Relaxed surfaces of AgGaTe2 (I-42d)

Miller indices refer to the conventional cell with roughly a = 6.3 Å, c = 12.0 Å. A slab's termination, or an adsorbate's site, needn't be the most stable one. Unless it was free, the lattice is the bulk crystal's, which may come from another functional.

A (110) slab (6 Ag, 6 Ga and 12 Te atoms), relaxed in r2SCAN+rVV10:
24
Lattice="7.5037 0 0 -2.1695 7.1833 0 0 0 25.7497" pbc="T T F"
Te 2.924 6.322 6.689
Te -0.009 2.662 7.363
Ga 7.055 0.137 7.891
Ag 2.395 4.001 7.986
Ag 1.937 6.957 9.167
Te -0.847 6.244 9.441
Ga -1.067 3.611 9.556
Te 3.997 2.611 9.711
Te 0.189 2.746 11.716
Te 2.77 6.134 11.731
Ag -2.156 7.166 11.714
Ga 2.714 3.496 11.837
Ga 1.629 7.088 13.913
Te 3.854 2.542 14.019
Ag -1.071 3.574 14.035
Te -0.895 6.337 14.033
Te 2.913 6.202 16.039
Ga 0.018 0.02 16.194
Te 0.238 2.652 16.308
Ag 3.022 3.366 16.583
Ag 3.48 0.409 17.764
Ga 5.971 3.729 17.858
Te -1.094 6.253 18.386
Te 4.009 2.73 19.061

A (101) slab (6 Ag, 6 Ga and 12 Te atoms), relaxed in r2SCAN+rVV10 with the first 10 atoms held:
24
Lattice="6.3267 0 0 -3.1633 6.8043 0 0 0 30.4003" pbc="T T F"
Ag 3.163 2.667 11.997
Te 1.582 0.544 12.801
Ga 0 5.334 13.398
Te -1.465 3.265 14.098
Ga 0 1.196 14.798
Te 1.582 5.986 15.395
Ag 3.163 3.863 16.199
Te 1.465 1.794 16.899
Ag 0 6.53 17.599
Te -1.582 4.407 18.403
Te 1.648 3.512 7.295
Te -1.539 6.116 8.241
Ga 2.771 1.598 8.523
Ga -0.015 4.189 9.168
Te 4.877 2.049 9.907
Ag -3.001 6.638 10.522
Te 1.444 4.738 11.295
Ga 0.002 2.405 19.003
Te 4.89 0.291 19.68
Ga 3.257 5.074 20.48
Te 1.717 2.942 20.943
Ag 2.813 0.359 21.431
Ag -0.132 4.333 22.173
Te -2.217 5.76 22.828

A (102) slab (10 Ag, 10 Ga and 20 Te atoms), relaxed in r2SCAN+rVV10:
40
Lattice="6.3267 0 0 0 17.4722 0 0 0 23.2872" pbc="T T F"
Te 4.733 2.379 6.757
Te 4.49 15.243 7.047
Te 4.971 6.489 7.091
Te 4.698 10.668 7.347
Ag 5.747 0.074 7.817
Ga 5.948 4.217 7.918
Ag 5.891 13.101 7.888
Ga 6.026 8.604 8.092
Ag 3.609 1.937 9.231
Ga 3.331 15.215 9.306
Ag 3.363 6.266 9.363
Te 1.703 17.322 9.383
Te 1.609 4.109 9.546
Te 1.781 8.593 9.548
Ga 3.193 10.863 9.5
Te 1.78 13.035 9.451
Te 4.812 15.267 11.541
Ga 0.185 17.3 11.507
Te 4.969 1.97 11.644
Te 4.724 10.706 11.644
Ag 0.013 12.972 11.587
Te 4.812 6.146 11.746
Ag 0.013 8.441 11.7
Ga 0.185 4.112 11.781
Te 1.781 12.82 13.739
Te 1.609 17.304 13.741
Te 1.78 8.378 13.836
Ga 3.193 10.549 13.787
Te 1.703 4.091 13.904
Ag 3.363 15.147 13.924
Ga 3.331 6.198 13.981
Ag 3.609 2.004 14.056
Ga 6.026 12.809 15.195
Ag 5.891 8.311 15.4
Ga 5.948 17.196 15.37
Ag 5.747 3.866 15.471
Te 4.698 10.744 15.941
Te 4.49 6.17 16.24
Te 4.971 14.924 16.197
Te 4.733 1.562 16.531

A (211) slab (8 Ag, 8 Ga and 16 Te atoms), relaxed in r2SCAN+rVV10 with the first 14 atoms held:
32
Lattice="7.5037 0 0 -0.4977 11.6667 0 0 0 26.3487" pbc="T T F"
Te 6.095 3.259 10.885
Ga 7.006 9.951 11.332
Te 4.513 10.687 11.727
Ag 5.921 5.776 12.02
Te 3.329 6.635 12.467
Ag 4.837 1.602 12.709
Te 2.244 2.524 13.002
Ga 3.254 9.094 13.397
Te 0.761 9.893 13.64
Ga 2.169 4.919 14.086
Te 7.18 5.655 14.481
Ag 1.085 0.744 14.775
Te 5.996 1.603 15.221
Ag 7.006 8.236 15.463
Te 4.585 1.277 6.986
Ag 6.754 0.386 8.153
Ga 4.431 2.887 8.94
Te 2.175 4.16 8.945
Ag 3.61 11.56 9.316
Te 0.789 11.652 9.752
Te 6.705 7.726 10.039
Ag 1.426 6.363 10.545
Ga 1.108 2.473 10.627
Ga 5.503 4.049 15.536
Te 4.431 9.23 15.691
Te 3.25 4.79 16.481
Ag 2.666 7.511 16.812
Ga 4.163 11.584 16.891
Te 2.243 0.772 17.328
Ga 0.194 10.484 18.017
Te 0.404 7.993 18.138
Te 5.562 11.496 19.033
